Relaxed structures from a DFT study of one Ti atom on free-standing monolayer h-BN with a four-atom hole (one N and its three neighbours) whose 6 rim atoms are replaced by O

They can include metastable forms and reference structures, such as a clean host or a free molecule. Learned potentials proposed many of the starting structures, and made any amorphous part.

A slab (B33N29O6Ti, net moment 2 μB), relaxed in r2SCAN+rVV10:
69
Lattice="14.9964 0 0 -7.4982 12.9873 0 0 0 14" pbc="T T F"
B 11.274 0.648 5.937
B 3.714 0.654 5.935
B 6.241 0.706 5.927
B 8.748 0.704 5.928
N 3.69 2.114 5.945
N 6.233 2.148 5.938
N 8.758 2.147 5.939
B 4.963 2.851 5.948
B 7.496 2.87 5.944
N -1.252 6.498 5.923
B -2.502 7.205 5.93
B 0 7.209 5.933
N -2.496 8.641 5.913
N -0.001 8.646 5.913
N 2.492 8.638 5.934
N 4.994 8.652 5.945
N 7.497 8.72 5.946
N 9.999 8.653 5.936
B -3.74 9.359 5.924
B -1.248 9.365 5.91
B 1.245 9.364 5.921
B 3.736 9.356 5.936
B 6.22 9.425 5.942
B 8.774 9.425 5.94
O -6.146 10.806 5.936
N -3.724 10.794 5.921
N -1.244 10.806 5.908
N 1.239 10.804 5.915
N 3.719 10.792 5.928
O 6.142 10.806 5.934
B -4.967 11.512 5.931
B -2.487 11.524 5.917
B -0.003 11.531 5.914
B 2.482 11.521 5.922
B 4.962 11.51 5.931
O -4.943 12.887 5.934
O 4.938 12.886 5.93
N -2.505 12.966 5.924
N -0.003 12.974 5.92
N 2.497 12.962 5.924
N 11.297 2.104 5.956
O 1.217 2.232 5.958
B 10.027 2.847 5.957
B 0.024 2.895 6.038
B 2.447 2.865 5.965
B 12.537 2.851 6.039
N 0.001 4.341 6.038
N 2.494 4.314 5.985
N 4.99 4.304 5.957
N 7.497 4.316 5.953
N 10.005 4.303 5.973
N 12.504 4.311 6.021
B 3.748 5.034 5.97
B 6.246 5.04 5.956
B 8.747 5.04 5.962
B 11.241 5.037 5.989
B -1.252 5.069 6.01
B 1.26 5.055 6.002
N 1.25 6.487 5.963
N 3.751 6.479 5.963
N 6.253 6.495 5.956
N 8.741 6.495 5.958
N 11.244 6.479 5.957
B 2.501 7.201 5.954
B 5 7.208 5.955
B 7.497 7.247 5.954
B 9.994 7.209 5.952
O -1.198 2.235 6.08
Ti -1.295 3.696 8.092

A slab (B33N29O6Ti), relaxed in r2SCAN+rVV10:
69
Lattice="14.9964 0 0 -7.4982 12.9873 0 0 0 14" pbc="T T F"
O -1.25 2.333 6.61
O 1.219 2.263 6.74
B 12.542 2.908 6.924
N 3.692 2.112 7.031
N 11.306 2.126 6.997
B 2.433 2.866 6.968
B 3.72 0.67 7.131
B 6.249 0.711 7.118
B 8.763 0.714 7.103
B 11.293 0.686 7.078
N 6.237 2.15 7.09
N 8.764 2.153 7.082
B 4.962 2.853 7.076
B 7.498 2.874 7.094
B 10.03 2.863 7.066
N 4.988 4.304 7.11
N 7.498 4.32 7.111
N 10.005 4.312 7.114
B 6.242 5.039 7.133
B 8.75 5.043 7.138
O 5 12.899 7.145
N 0.011 12.98 7.13
N 2.529 12.975 7.114
N -2.497 4.328 7.173
N 2.487 4.305 7.172
B 3.733 5.024 7.177
B 11.254 5.042 7.189
N 3.75 6.476 7.229
N 6.254 6.497 7.178
N 8.743 6.5 7.19
B 4.996 7.202 7.211
B 7.499 7.244 7.199
B 9.999 7.212 7.234
N 4.999 8.656 7.221
N 7.501 8.725 7.229
B 3.738 9.354 7.221
B 6.226 9.415 7.223
N -3.715 10.799 7.236
N -1.235 10.812 7.223
N 1.252 10.814 7.205
N 3.729 10.801 7.188
O 6.152 10.813 7.214
B -4.95 11.511 7.249
B -2.476 11.53 7.206
B 0.007 11.538 7.186
B 2.491 11.533 7.17
B 4.965 11.498 7.182
O -4.954 12.892 7.231
N -2.502 12.97 7.15
B -0.018 2.847 7.347
B -1.235 5.04 7.297
B 1.232 5.029 7.293
N -1.247 6.488 7.312
N 1.25 6.481 7.302
N 11.245 6.488 7.253
B -2.493 7.199 7.283
B 0.003 7.202 7.314
B 2.495 7.192 7.263
N -2.488 8.644 7.276
N 0.006 8.649 7.29
N 2.497 8.64 7.25
N -4.995 8.662 7.255
B -3.73 9.359 7.258
B -1.239 9.367 7.267
B 1.251 9.366 7.252
B 8.778 9.427 7.254
O -6.144 10.821 7.276
Ti -0.234 0.661 7.367
N -0.005 4.328 7.39

A slab (B33N29O6Ti), relaxed in r2SCAN+rVV10:
69
Lattice="14.9964 0 0 -7.4982 12.9873 0 0 0 14" pbc="T T F"
Ti 0.001 0.002 6.998
N 7.497 0.003 6.998
B 3.711 0.675 7.021
B 6.24 0.721 7.004
B 8.754 0.721 6.994
B 11.283 0.675 6.978
N 3.678 2.124 7.001
N 11.317 2.124 7
O -1.184 2.237 7.045
O 1.182 2.237 6.954
N 6.231 2.162 7.003
N 8.764 2.162 6.997
B 2.44 2.877 6.98
B 4.961 2.865 7
B 7.497 2.883 7
B 10.033 2.865 7
B 12.555 2.877 7.02
B -0.001 2.953 7
N -2.488 4.319 7.011
N 2.486 4.319 6.987
N 4.987 4.316 6.997
N 7.497 4.329 7
N 10.007 4.316 7.002
N -0.001 4.366 6.999
B 3.744 5.044 6.994
B 11.25 5.044 7.003
B -1.256 5.069 7.007
B 1.254 5.069 6.991
B 6.245 5.052 6.999
B 8.749 5.052 6.999
N -1.253 6.501 7.002
N 1.251 6.501 6.995
N 3.751 6.492 6.998
N 6.254 6.509 7.001
N 8.741 6.509 6.995
N 11.243 6.492 6.998
B -2.503 7.214 6.997
B -0.001 7.219 6.998
B 2.501 7.213 6.998
B 5.001 7.221 7.002
B 9.993 7.221 6.992
B 7.497 7.257 6.997
N -5.002 8.674 6.984
N -2.495 8.652 6.993
N -0.001 8.658 6.997
N 2.493 8.652 7
N 5 8.674 7.008
N 7.497 8.739 6.997
B -3.736 9.366 6.987
B -1.247 9.378 6.996
B 1.245 9.377 6.996
B 3.734 9.366 7.003
B 6.225 9.435 7.017
B 8.769 9.435 6.977
O -6.153 10.844 6.953
N -3.718 10.804 6.995
N -1.243 10.821 7
N 1.241 10.821 6.993
N 3.716 10.804 6.994
O 6.151 10.844 7.043
B -4.941 11.51 6.998
B -2.482 11.539 7.004
B -0.001 11.547 6.997
B 2.48 11.539 6.988
B 4.94 11.51 6.996
O -4.97 12.893 7.048
O 4.968 12.893 6.952
N -2.515 12.981 7.011
N 2.513 12.981 6.985
